Relaxed structures: Fm-3m ThSe(100) on F-43m CdS(110)

4 cells of ThSe(100) on 3 of CdS(110), with [001] along [001]; the film is strained by +4.9% and −1.1% in the plane and −0.5% along its normal. The learned potential PET-MAD placed the film on the substrate, for up to three pairs of terminations. DFT then relaxed up to 6 Å on each side of the interface, with the rest of the substrate held and the rest of the film rigid, and the same atoms of each slab alone.

The interface (33 Cd, 33 S, 16 Se and 16 Th atoms), relaxed in r2SCAN+rVV10:
98
Lattice="0 5.862 0 -12.4352 0 0 0 0 46.08" pbc="T T F"
S -10.355 1.59 6.632
S -6.21 1.59 6.632
S -2.065 1.59 6.632
Cd -12.429 0.443 7.281
Cd -8.283 0.443 7.281
Cd -4.138 0.443 7.281
Cd -10.358 2.965 8.729
Cd -6.213 2.965 8.729
Cd -2.067 2.965 8.729
S -12.43 4.418 8.898
S -8.285 4.418 8.898
S -4.14 4.418 8.898
S -10.359 1.511 10.87
S -6.214 1.511 10.87
S -2.069 1.511 10.87
Cd -12.432 0.048 10.964
Cd -8.287 0.048 10.964
Cd -4.142 0.048 10.964
Cd -10.363 2.931 12.974
Cd -6.218 2.931 12.974
Cd -2.072 2.931 12.974
S -8.29 4.396 12.974
S -4.145 4.396 12.974
S 0 4.396 12.974
Cd -8.29 0 15.047
Cd -4.145 0 15.047
Cd 0 0 15.047
S -10.363 1.466 15.047
S -6.218 1.466 15.047
S -2.072 1.466 15.047
Cd -10.363 2.931 17.119
Cd -6.218 2.931 17.119
Cd -2.072 2.931 17.119
S -8.29 4.396 17.119
S -4.145 4.396 17.119
S 0 4.396 17.119
Cd -8.29 0 19.192
Cd -4.145 0 19.192
Cd 0 0 19.192
S -10.363 1.466 19.192
S -6.218 1.466 19.192
S -2.072 1.466 19.192
Cd -10.363 2.931 21.264
Cd -6.218 2.931 21.264
Cd -2.072 2.931 21.264
S -8.29 4.396 21.264
S -4.145 4.396 21.264
S 0 4.396 21.264
Cd -8.23 0.127 23.221
Cd -0.002 0.006 23.319
S -2.104 1.423 23.312
S -10.375 1.485 23.385
S -6.169 1.549 23.388
Cd -4.201 5.819 23.364
S -8.278 4.45 25.19
Cd -2.106 2.991 25.28
Cd -10.352 3.051 25.377
S -0.026 4.42 25.382
S -4.2 4.368 25.46
Cd -6.322 2.898 25.592
Cd -11.807 0.296 27.231
Cd -9.012 5.784 27.241
S -1.586 1.623 27.401
S -6.735 1.222 27.46
Cd -3.646 5.708 27.589
S -9.648 3.186 28.063
Th -7.948 1.85 29.814
Th -1.88 1.588 30.117
Se -1.4 4.517 30.109
Th -10.689 4.62 30.145
Se -4.889 1.881 30.204
Se -7.526 4.8 30.187
Se -11.277 1.632 30.316
Th -4.536 4.769 30.471
Th -10.712 1.689 33.119
Se -7.659 1.742 33.135
Th -4.509 1.74 33.112
Th -1.876 4.606 33.06
Th -8.131 4.663 33.054
Se -1.437 1.676 33.236
Se -11.197 4.616 33.233
Se -4.988 4.669 33.372
Se -10.993 1.691 35.998
Se -4.775 1.691 35.998
Se -7.884 4.622 35.998
Se -1.667 4.622 35.998
Th -7.885 1.691 36.322
Th -1.667 1.691 36.322
Th -10.994 4.622 36.322
Th -4.776 4.622 36.322
Th -10.999 1.625 38.821
Th -4.781 1.625 38.821
Th -7.89 4.557 38.821
Th -1.672 4.557 38.821
Se -7.892 1.625 39.392
Se -1.674 1.625 39.392
Se -11.001 4.556 39.392
Se -4.783 4.556 39.392

The strained slab of Fm-3m ThSe(100) alone (16 Se and 16 Th atoms), relaxed in r2SCAN+rVV10:
32
Lattice="0 5.862 0 -12.4352 0 0 0 0 23.04" pbc="T T F"
Se -11.104 1.754 6.78
Se -4.887 1.756 6.78
Se -7.902 4.684 6.781
Se -1.684 4.69 6.781
Th -8.049 1.752 7.341
Th -1.831 1.759 7.341
Th -10.958 4.684 7.341
Th -4.739 4.686 7.341
Th -10.916 1.779 9.863
Th -4.698 1.777 9.863
Th -8.103 4.705 9.864
Th -1.884 4.7 9.864
Se -7.816 1.775 10.203
Se -1.599 1.77 10.203
Se -11.202 4.71 10.203
Se -4.984 4.708 10.203
Se -11.065 1.774 12.861
Se -4.847 1.774 12.861
Se -7.956 4.705 12.861
Se -1.739 4.705 12.861
Th -7.957 1.774 13.185
Th -1.739 1.774 13.185
Th -11.066 4.705 13.185
Th -4.848 4.705 13.185
Th -11.071 1.708 15.684
Th -4.853 1.708 15.684
Th -7.962 4.64 15.684
Th -1.744 4.64 15.684
Se -7.964 1.708 16.256
Se -1.746 1.708 16.256
Se -11.073 4.639 16.256
Se -4.855 4.639 16.256
